Relaxed structures from a DFT study of the Ga vacancy at the Ga core of the 30° Shockley partial in GaAs (F-43m)

They can include metastable forms and reference structures, such as a clean host or a free molecule. Learned potentials proposed many of the starting structures, and made any amorphous part.

The defect in the perfect supercell (As288Ga287, charge +3), relaxed in r2SCAN:
575
Lattice="20.8284 -19.6372 0 20.8284 19.6372 0 0 0 16.0337" pbc="T T T"
As 20.83 -17.176 0.002
Ga 23.145 -16.36 0
As 16.198 -13.91 0.002
Ga 18.511 -13.091 0.002
As 11.572 -10.639 0
As 18.512 -10.635 -0.001
Ga 13.884 -9.819 0.001
Ga 20.824 -9.816 0
Ga 27.774 -9.814 -0.001
As 13.887 -7.362 -0.001
As 20.829 -7.36 0
As 27.777 -7.357 0.006
Ga 9.261 -6.545 0.001
Ga 16.2 -6.543 0
Ga 23.142 -6.543 0.003
As 9.262 -4.087 -0.001
As 23.141 -4.087 0.003
As 30.059 -4.068 0.034
As 37.039 -4.066 0.035
Ga 4.637 -3.27 0.002
Ga 11.575 -3.266 -0.002
Ga 18.512 -3.267 -0.002
Ga 25.452 -3.27 0.01
As 4.633 -0.813 0.001
As 25.455 -0.815 0.005
As 32.398 -0.815 0.021
As 39.346 -0.808 0.01
Ga 0.006 0.007 0.006
Ga 6.947 0.005 -0.001
Ga 27.767 0 0.012
Ga 34.712 0.001 0.019
As 27.771 2.454 0.004
As 34.712 2.453 0.007
Ga 30.087 3.262 0.006
Ga 37.026 3.272 0.006
As 30.088 5.719 0.002
Ga 25.458 6.543 -0.001
Ga 32.399 6.542 0.003
Ga 27.775 9.814 0.001
As 13.826 12.327 0.038
As 20.83 12.273 0.002
As 27.776 12.272 0
Ga 16.173 13.135 0.004
As 23.149 15.55 0.004
Ga 18.532 16.381 0.016
Ga 30.076 -6.509 0.071
Ga 32.359 -3.26 0.098
As 15.025 9.035 1.93
Ga 19.672 -16.361 2.008
As 19.671 -13.905 2.004
As 26.612 -13.905 2
Ga 15.041 -13.092 2.008
Ga 21.984 -13.089 2.004
As 15.041 -10.636 2.005
As 21.985 -10.632 2.002
As 28.924 -10.633 2.001
Ga 10.416 -9.822 2.006
Ga 17.354 -9.817 2.005
Ga 24.299 -9.816 2.003
As 10.417 -7.364 2.004
As 17.358 -7.36 2.004
As 24.302 -7.36 2.007
As 31.224 -7.363 2.047
Ga 12.73 -6.544 2.004
Ga 19.671 -6.541 2.006
Ga 26.613 -6.541 2.018
As 5.79 -4.09 2.005
As 12.73 -4.086 2.002
As 19.67 -4.084 2.003
As 26.604 -4.087 2.019
Ga 8.104 -3.271 2.004
Ga 15.042 -3.266 2.001
Ga 21.984 -3.27 2.008
Ga 28.908 -3.26 2.045
Ga 35.87 -3.254 2.041
As 1.16 -0.814 2.008
As 8.103 -0.814 2.002
As 15.041 -0.808 1.995
As 21.984 -0.814 2.003
As 28.923 -0.81 2.022
As 35.872 -0.806 2.022
Ga 3.475 0.003 2.006
Ga 10.416 0.005 2.001
Ga 17.35 0.02 1.988
Ga 24.298 0 2.011
Ga 31.237 0 2.033
Ga 38.188 0.008 2.017
As 3.472 2.459 2.003
As 10.414 2.462 1.997
As 17.345 2.484 1.968
As 24.3 2.456 2.004
As 31.243 2.452 2.017
As 38.186 2.46 2.01
Ga 5.786 3.275 2.002
Ga 12.726 3.282 1.993
Ga 19.664 3.28 1.99
Ga 26.614 3.27 2.01
Ga 33.556 3.271 2.014
As 12.726 5.739 1.986
As 19.663 5.737 1.979
As 26.615 5.726 2.004
As 33.556 5.726 2.008
Ga 8.097 6.547 2
Ga 21.98 6.546 1.991
Ga 28.932 6.534 2.01
Ga 15.033 6.57 1.958
As 21.978 9.003 1.984
As 28.932 8.993 2.005
Ga 10.408 9.815 2.002
Ga 17.347 9.819 1.976
Ga 24.296 9.816 1.996
As 17.336 12.276 1.988
As 24.301 12.274 2.001
Ga 19.659 13.098 1.996
Ga 26.618 13.091 2.003
As 19.677 15.551 2.014
Ga 21.993 16.368 2.009
Ga 33.507 -6.504 2.075
As 33.553 -4.065 2.069
As 20.828 -17.179 4.011
Ga 23.142 -16.363 4.009
As 16.198 -13.908 4.011
As 23.14 -13.906 4.007
Ga 18.512 -13.09 4.01
Ga 25.453 -13.091 4.006
As 11.572 -10.64 4.01
As 18.512 -10.634 4.008
As 25.453 -10.634 4.007
Ga 13.885 -9.819 4.011
Ga 20.824 -9.816 4.008
Ga 27.766 -9.82 4.01
As 13.887 -7.362 4.008
As 20.831 -7.359 4.01
As 27.763 -7.363 4.024
Ga 9.259 -6.547 4.009
Ga 16.2 -6.542 4.009
Ga 23.146 -6.543 4.016
As 9.26 -4.09 4.007
As 16.199 -4.084 4.005
As 23.14 -4.087 4.015
As 30.08 -4.088 4.037
As 37.033 -4.089 4.026
Ga 4.633 -3.272 4.01
Ga 11.573 -3.271 4.007
Ga 18.509 -3.261 4.005
Ga 25.452 -3.272 4.028
As 4.631 -0.816 4.009
As 11.572 -0.814 4.003
As 18.507 -0.801 3.996
As 25.456 -0.816 4.018
As 32.4 -0.815 4.04
As 39.345 -0.814 4.016
Ga 0.002 0.003 4.013
Ga 6.945 0.001 4.008
Ga 13.884 0.005 4.002
Ga 20.823 0.005 4.005
Ga 27.769 0.001 4.03
Ga 34.712 0.004 4.03
As 6.942 2.458 4.005
As 13.883 2.462 3.995
As 20.823 2.462 3.996
As 27.771 2.454 4.019
As 34.713 2.457 4.019
Ga 9.256 3.274 4.003
Ga 16.195 3.281 3.982
Ga 23.138 3.274 4.005
Ga 30.089 3.255 4.031
Ga 37.026 3.275 4.016
As 9.255 5.73 4.001
As 16.195 5.737 3.962
As 23.139 5.731 3.997
As 30.089 5.715 4.018
Ga 11.568 6.544 3.995
Ga 18.509 6.546 3.986
Ga 25.454 6.543 4.006
Ga 32.399 6.541 4.015
As 11.566 9 3.998
As 18.513 9.004 3.976
As 25.455 9.001 4.001
Ga 13.875 9.818 3.956
Ga 20.827 9.818 3.991
Ga 27.772 9.813 4.007
As 13.885 12.271 4.023
As 20.823 12.274 3.995
As 27.773 12.271 4.007
Ga 16.195 13.096 4.005
Ga 23.141 13.093 4.002
As 23.147 15.548 4.011
Ga 18.517 16.371 4.018
Ga 30.068 -6.542 4.051
Ga 32.387 -3.263 4.076
As 15.051 8.979 5.932
Ga 19.669 -16.364 6.016
As 19.668 -13.909 6.013
As 26.61 -13.909 6.008
Ga 15.04 -13.094 6.018
Ga 21.981 -13.091 6.012
As 15.042 -10.638 6.014
As 21.979 -10.634 6.011
As 28.925 -10.638 6.008
Ga 10.414 -9.821 6.014
Ga 17.354 -9.818 6.014
Ga 24.291 -9.819 6.011
As 10.415 -7.364 6.012
As 17.358 -7.361 6.012
As 24.304 -7.362 6.022
As 31.243 -7.375 6.034
Ga 33.55 -6.556 6.044
Ga 12.729 -6.544 6.013
Ga 19.671 -6.54 6.014
Ga 26.619 -6.546 6.038
As 5.789 -4.09 6.013
As 12.729 -4.088 6.011
As 19.666 -4.082 6.01
As 26.618 -4.091 6.031
Ga 8.103 -3.273 6.013
Ga 15.042 -3.268 6.011
Ga 21.98 -3.27 6.017
Ga 28.932 -3.277 6.047
Ga 35.87 -3.274 6.029
As 1.159 -0.816 6.016
As 8.101 -0.816 6.011
As 15.041 -0.81 6.007
As 21.981 -0.813 6.011
As 28.93 -0.824 6.035
As 35.871 -0.821 6.028
Ga 3.473 0 6.014
Ga 10.414 0.001 6.009
Ga 17.352 0.011 6.005
Ga 24.294 0.001 6.019
Ga 38.183 0 6.021
As 31.249 2.425 6.039
As 3.47 2.456 6.012
As 10.413 2.456 6.005
As 17.35 2.47 5.995
As 24.296 2.458 6.011
As 38.184 2.454 6.018
Ga 5.784 3.272 6.011
Ga 12.725 3.274 6.002
Ga 19.666 3.275 6.001
Ga 26.61 3.272 6.02
Ga 33.554 3.265 6.028
As 12.725 5.728 5.996
As 19.668 5.732 5.992
As 26.612 5.728 6.012
As 33.556 5.721 6.019
Ga 8.094 6.543 6.007
Ga 15.041 6.531 5.974
Ga 21.982 6.545 6.002
Ga 28.929 6.538 6.019
As 21.985 9.002 5.996
As 28.929 8.996 6.013
Ga 10.412 9.806 6.015
Ga 17.356 9.81 5.982
Ga 24.3 9.816 6.006
As 17.364 12.267 5.994
As 24.299 12.274 6.006
Ga 19.673 13.093 6.001
Ga 26.615 13.09 6.011
As 19.675 15.547 6.016
Ga 21.99 16.366 6.015
As 33.564 -4.109 6.059
Ga 31.253 -0.039 6.066
Ga 13.914 9.786 7.931
As 20.826 -17.183 8.019
Ga 23.14 -16.366 8.018
As 16.196 -13.916 8.02
As 23.138 -13.909 8.015
Ga 18.509 -13.094 8.019
Ga 25.451 -13.094 8.014
As 11.571 -10.64 8.018
As 18.511 -10.637 8.017
As 25.446 -10.637 8.011
Ga 13.884 -9.82 8.019
Ga 20.823 -9.818 8.018
Ga 27.756 -9.824 8.008
As 13.886 -7.363 8.016
As 20.829 -7.36 8.019
As 27.794 -7.369 8.037
Ga 9.258 -6.546 8.017
Ga 16.199 -6.543 8.017
Ga 23.144 -6.545 8.026
As 9.26 -4.088 8.016
As 16.198 -4.086 8.015
As 23.14 -4.088 8.021
As 37.032 -4.098 8.025
Ga 4.634 -3.272 8.019
Ga 11.573 -3.269 8.017
Ga 18.509 -3.265 8.016
Ga 25.452 -3.273 8.03
As 4.63 -0.816 8.017
As 11.572 -0.812 8.014
As 18.509 -0.807 8.011
As 25.454 -0.817 8.024
As 39.342 -0.821 8.021
Ga 0 0 8.02
Ga 6.945 0 8.016
Ga 13.884 0.007 8.012
Ga 20.823 0.004 8.015
Ga 27.767 -0.003 8.033
Ga 34.706 -0.019 8.037
As 34.711 2.438 8.028
As 6.942 2.457 8.013
As 13.884 2.464 8.007
As 20.824 2.46 8.008
As 27.77 2.453 8.024
Ga 9.256 3.273 8.01
Ga 16.195 3.286 8.005
Ga 23.137 3.274 8.014
Ga 30.087 3.259 8.033
Ga 37.022 3.264 8.024
As 9.255 5.728 8.007
As 16.193 5.745 7.994
As 23.14 5.731 8.008
As 30.087 5.717 8.023
Ga 18.511 6.542 7.998
Ga 25.455 6.545 8.015
Ga 32.398 6.541 8.023
Ga 11.566 6.553 7.999
As 11.576 9.004 8.012
As 18.518 8.999 7.987
As 25.457 9.002 8.012
Ga 20.831 9.812 8.003
Ga 27.772 9.815 8.017
As 13.897 12.228 8.025
As 20.836 12.27 8
As 27.772 12.273 8.015
Ga 16.177 13.091 7.975
Ga 23.151 13.093 8.014
As 23.146 15.548 8.018
Ga 18.515 16.365 8.018
Ga 30.119 -6.559 8.056
As 30.098 -4.11 8.051
Ga 32.444 -3.396 8.128
As 32.42 -0.906 8.069
Ga 19.664 -16.372 10.024
As 19.666 -13.914 10.022
As 26.606 -13.914 10.016
Ga 15.039 -13.096 10.025
Ga 21.98 -13.094 10.021
As 28.894 -10.654 10.006
As 15.041 -10.64 10.022
As 21.982 -10.636 10.02
Ga 10.414 -9.82 10.023
Ga 17.353 -9.819 10.022
Ga 24.295 -9.819 10.021
Ga 31.189 -9.841 10.014
As 10.415 -7.363 10.021
As 17.356 -7.362 10.021
As 24.31 -7.362 10.029
Ga 12.729 -6.544 10.021
Ga 19.668 -6.543 10.023
Ga 26.628 -6.548 10.035
As 5.791 -4.088 10.022
As 12.729 -4.087 10.02
As 19.667 -4.085 10.02
As 26.613 -4.093 10.033
Ga 8.105 -3.27 10.022
Ga 15.042 -3.267 10.02
Ga 21.98 -3.27 10.024
Ga 28.925 -3.279 10.039
Ga 35.822 -3.317 10.013
As 35.86 -0.856 10.034
As 1.158 -0.816 10.024
As 8.103 -0.813 10.02
As 15.041 -0.81 10.016
As 21.981 -0.814 10.019
As 28.929 -0.825 10.035
Ga 3.474 -0.001 10.023
Ga 10.416 0.006 10.019
Ga 17.352 0.012 10.017
Ga 24.294 0.001 10.025
Ga 31.252 -0.034 10.043
Ga 38.173 -0.018 10.024
As 31.247 2.428 10.035
As 38.178 2.44 10.026
As 3.469 2.455 10.021
As 10.415 2.464 10.015
As 17.351 2.472 10.011
As 24.297 2.457 10.019
Ga 5.783 3.269 10.019
Ga 12.726 3.283 10.012
Ga 19.667 3.276 10.013
Ga 26.61 3.272 10.025
Ga 33.554 3.262 10.03
As 12.724 5.742 10.002
As 19.669 5.733 10.005
As 26.613 5.728 10.02
As 33.555 5.719 10.025
Ga 8.089 6.534 10.011
Ga 21.984 6.544 10.013
Ga 28.928 6.54 10.025
Ga 15.03 6.566 10.002
As 15.027 9.026 9.967
As 21.986 9.002 10.01
As 28.929 8.998 10.021
Ga 17.349 9.774 9.994
Ga 24.302 9.817 10.017
As 17.375 12.242 9.956
As 24.303 12.275 10.019
Ga 19.706 13.098 10.01
Ga 26.619 13.092 10.022
As 19.674 15.549 10.022
Ga 21.995 16.367 10.025
As 31.303 -7.4 10.054
As 33.616 -4.378 10.129
Ga 33.763 -7.011 10.291
Ga 13.765 10.28 11.711
As 20.826 -17.182 12.028
Ga 23.142 -16.364 12.027
As 16.196 -13.917 12.027
As 23.14 -13.907 12.024
Ga 18.509 -13.095 12.027
Ga 25.455 -13.091 12.023
As 11.571 -10.64 12.026
As 18.511 -10.638 12.025
As 25.454 -10.634 12.025
Ga 13.884 -9.819 12.026
Ga 20.823 -9.818 12.025
Ga 27.767 -9.821 12.02
As 13.886 -7.363 12.024
As 20.829 -7.361 12.025
As 27.798 -7.365 12.044
Ga 9.261 -6.544 12.026
Ga 16.198 -6.543 12.025
Ga 23.143 -6.545 12.028
Ga 30.119 -6.545 12.018
As 9.261 -4.087 12.025
As 16.199 -4.086 12.023
As 23.14 -4.088 12.028
As 30.089 -4.097 12.042
As 37.012 -4.058 12.038
Ga 4.638 -3.268 12.028
Ga 11.574 -3.268 12.025
Ga 18.51 -3.266 12.024
Ga 25.451 -3.272 12.033
Ga 32.422 -3.348 12.013
As 32.412 -0.877 12.046
As 4.636 -0.811 12.026
As 11.573 -0.81 12.022
As 18.51 -0.808 12.02
As 25.453 -0.816 12.029
As 39.339 -0.813 12.032
Ga 0.005 0.001 12.03
Ga 6.95 0.009 12.025
Ga 13.886 0.01 12.021
Ga 20.824 0.004 12.024
Ga 27.766 -0.002 12.033
Ga 34.707 -0.016 12.031
As 34.711 2.439 12.032
As 6.951 2.469 12.022
As 13.884 2.469 12.014
As 20.826 2.46 12.017
As 27.77 2.453 12.029
Ga 9.266 3.294 12.02
Ga 16.192 3.296 12.016
Ga 23.14 3.273 12.023
Ga 30.086 3.261 12.032
Ga 37.023 3.264 12.03
As 23.142 5.73 12.018
As 30.087 5.718 12.027
As 9.271 5.758 12.013
As 16.19 5.761 12.001
Ga 18.512 6.548 12.008
Ga 25.456 6.544 12.024
Ga 32.398 6.541 12.029
Ga 11.589 6.589 12.005
As 18.513 9.005 12.006
As 25.458 9.001 12.021
As 11.598 9.065 11.986
Ga 20.83 9.814 12.015
Ga 27.774 9.816 12.025
As 20.834 12.273 12.022
As 27.775 12.274 12.025
Ga 23.153 13.095 12.025
Ga 16.582 13.214 12
As 23.15 15.551 12.028
Ga 18.545 16.378 12.036
As 14.933 9.205 13.811
As 33.644 -6.574 13.924
Ga 14.999 6.686 13.943
Ga 19.666 -16.369 14.034
As 19.667 -13.912 14.03
As 26.624 -13.893 14.024
Ga 15.04 -13.095 14.032
Ga 21.981 -13.092 14.03
As 15.041 -10.638 14.029
As 21.982 -10.635 14.029
As 28.945 -10.605 14.022
Ga 10.415 -9.82 14.031
Ga 17.354 -9.818 14.03
Ga 24.295 -9.818 14.029
As 10.417 -7.363 14.029
As 17.357 -7.362 14.028
As 24.304 -7.361 14.031
Ga 12.73 -6.543 14.03
Ga 19.669 -6.543 14.03
Ga 26.617 -6.542 14.036
As 5.792 -4.087 14.031
As 12.73 -4.086 14.028
As 19.669 -4.086 14.028
As 26.611 -4.088 14.038
Ga 8.107 -3.268 14.03
Ga 15.043 -3.267 14.028
Ga 21.981 -3.271 14.032
Ga 28.92 -3.27 14.039
As 1.163 -0.81 14.034
As 8.106 -0.809 14.028
As 15.042 -0.809 14.023
As 21.983 -0.814 14.028
As 28.924 -0.819 14.039
As 35.855 -0.835 14.042
Ga 3.479 0.007 14.031
Ga 10.419 0.013 14.026
Ga 17.353 0.013 14.024
Ga 24.296 0.001 14.033
Ga 31.242 -0.022 14.038
Ga 38.177 -0.01 14.042
As 31.245 2.437 14.034
As 38.178 2.446 14.034
As 3.477 2.464 14.029
As 10.42 2.473 14.022
As 17.352 2.473 14.014
As 24.299 2.457 14.028
Ga 5.793 3.284 14.027
Ga 12.732 3.297 14.016
Ga 19.669 3.279 14.021
Ga 26.612 3.271 14.033
Ga 33.554 3.265 14.035
As 19.668 5.735 14.014
As 26.615 5.727 14.028
As 33.556 5.721 14.032
As 12.726 5.764 14.008
Ga 21.984 6.544 14.021
Ga 28.93 6.539 14.032
Ga 8.112 6.565 14.021
As 21.987 9.002 14.018
As 28.931 8.997 14.029
Ga 10.447 9.826 14.007
Ga 17.303 9.798 13.987
Ga 24.302 9.817 14.026
As 24.304 12.275 14.029
Ga 19.702 13.108 14.032
Ga 26.621 13.092 14.031
As 19.682 15.557 14.041
Ga 22.003 16.373 14.034
As 31.268 -7.317 14.09
As 33.519 -4.101 14.119
Ga 35.867 -3.291 14.082
As 17.358 12.262 14.06
Ga 13.876 9.838 15.934
As 23.145 -13.903 16.031
Ga 25.459 -13.087 16.03
As 25.46 -10.63 16.03
As 16.2 -4.086 16.031
As 11.574 -0.808 16.028
As 18.512 -0.809 16.025
Ga 13.886 0.014 16.026
Ga 20.826 0.004 16.032
As 6.946 2.463 16.03
As 13.883 2.474 16.018
As 20.827 2.46 16.024
Ga 9.259 3.281 16.028
Ga 16.183 3.325 15.996
Ga 23.141 3.272 16.032
As 9.256 5.739 16.026
As 23.143 5.729 16.026
As 16.167 5.803 15.957
Ga 11.567 6.556 16.02
Ga 18.499 6.556 16.01
As 11.569 9.015 16.022
As 18.49 9.013 15.995
As 25.459 9 16.029
Ga 20.814 9.816 16.012
Ga 23.149 13.095 16.032
